Relaxed surfaces of NaTiCrO4 (P21/c)

Miller indices refer to the conventional cell with roughly a = 5.9 Å, b = 10.7 Å, c = 9.1 Å, beta = 90.1°. A slab's termination, or an adsorbate's site, needn't be the most stable one. Unless it was free, the lattice is the bulk crystal's, which may come from another functional.

A (010) slab (16 Cr, 16 Na, 64 O and 16 Ti atoms), relaxed in r2SCAN:
112
Lattice="10.8291 0 0 4.5205 9.8555 0 0 0 24.7689" pbc="T T F"
O 10.329 0.513 7.544
O 8.739 3.016 7.506
O 7.175 5.441 7.544
O 5.585 7.944 7.506
O 5.812 2.849 8.138
O 13.487 7.777 8.138
O 7.359 0.42 8.166
Na 1.397 1.775 8.153
Na 10.646 4.221 8.209
O 4.205 5.347 8.166
Na 9.072 6.703 8.153
Na 7.492 9.148 8.209
Ti 7.489 3.908 8.413
Ti 4.335 8.836 8.413
Cr 4.017 3.463 8.581
Cr 11.692 8.391 8.581
Ti 5.674 1.045 8.71
O 3.715 1.478 8.717
Cr 9.033 1.472 8.656
Ti 13.349 5.972 8.71
Cr 5.878 6.4 8.656
O 11.389 6.406 8.717
O 2.094 4.008 8.788
O 9.769 8.935 8.788
O 10.528 2.4 9.596
O 8.947 4.886 9.588
O 7.374 7.328 9.596
O 5.793 9.813 9.588
O 9.522 0.046 10.008
O 7.955 2.517 9.981
O 6.368 4.973 10.008
O 4.801 7.444 9.981
O 3.999 3.433 10.446
O 11.674 8.361 10.446
O 5.625 1.027 10.522
O 13.3 5.954 10.522
Ti 10.953 0.898 10.79
Cr 9.412 3.438 10.845
Ti 7.798 5.826 10.79
Cr 6.258 8.366 10.845
Cr 3.747 1.545 10.875
Ti 2.087 3.919 10.943
Cr 11.421 6.473 10.875
Ti 9.762 8.846 10.943
O 1.865 2.095 11.287
O 11.163 4.513 11.295
O 9.54 7.023 11.287
O 8.009 9.441 11.295
Na 7.753 0.642 11.351
Na 6.216 3.123 11.42
Na 4.599 5.57 11.351
Na 13.891 8.051 11.42
O 9.812 1.929 12.121
O 8.194 4.447 12.085
O 6.658 6.857 12.121
O 5.04 9.374 12.085
O 2.82 4.391 12.649
O 10.494 9.318 12.649
O 4.358 1.975 12.684
O 12.033 6.903 12.684
Na 2.379 0.657 13.349
Na 10.054 5.584 13.349
Na 11.591 3.106 13.418
Na 8.437 8.034 13.418
O 7.327 2.047 13.475
O 5.704 4.557 13.48
O 4.173 6.975 13.475
O 13.379 9.484 13.48
Ti 9.082 1.452 13.824
Ti 5.928 6.38 13.824
Cr 5.576 0.976 13.925
Cr 7.584 4.005 13.897
Cr 13.251 5.903 13.925
Cr 4.43 8.933 13.897
Ti 3.958 3.362 13.978
Ti 11.633 8.29 13.978
O 9.463 3.488 14.249
O 6.309 8.416 14.249
O 10.991 0.967 14.325
O 7.837 5.895 14.325
O 4.119 0.052 14.79
O 2.53 2.507 14.76
O 11.794 4.979 14.79
O 10.205 7.435 14.76
O 5.109 2.421 15.179
O 3.538 4.861 15.172
O 12.784 7.349 15.179
O 11.213 9.789 15.172
O 9.087 1.541 15.983
O 5.932 6.469 15.983
Ti 9.512 3.505 16.061
Cr 2.041 3.934 16.113
O 7.552 3.94 16.054
Ti 6.358 8.432 16.061
O 4.398 8.867 16.054
Cr 9.716 8.862 16.113
Cr 11.01 0.997 16.189
Cr 7.855 5.925 16.189
Ti 3.653 1.441 16.356
Ti 11.328 6.368 16.356
O 1.976 0.382 16.633
Na 6.809 1.755 16.56
O 11.198 2.882 16.603
Na 5.235 4.237 16.617
O 9.651 5.31 16.633
Na 3.655 6.683 16.56
O 8.044 7.809 16.603
Na 12.91 9.165 16.617
O 3.338 2.974 17.224
O 11.013 7.902 17.224
O 4.904 0.551 17.263
O 12.579 5.479 17.263
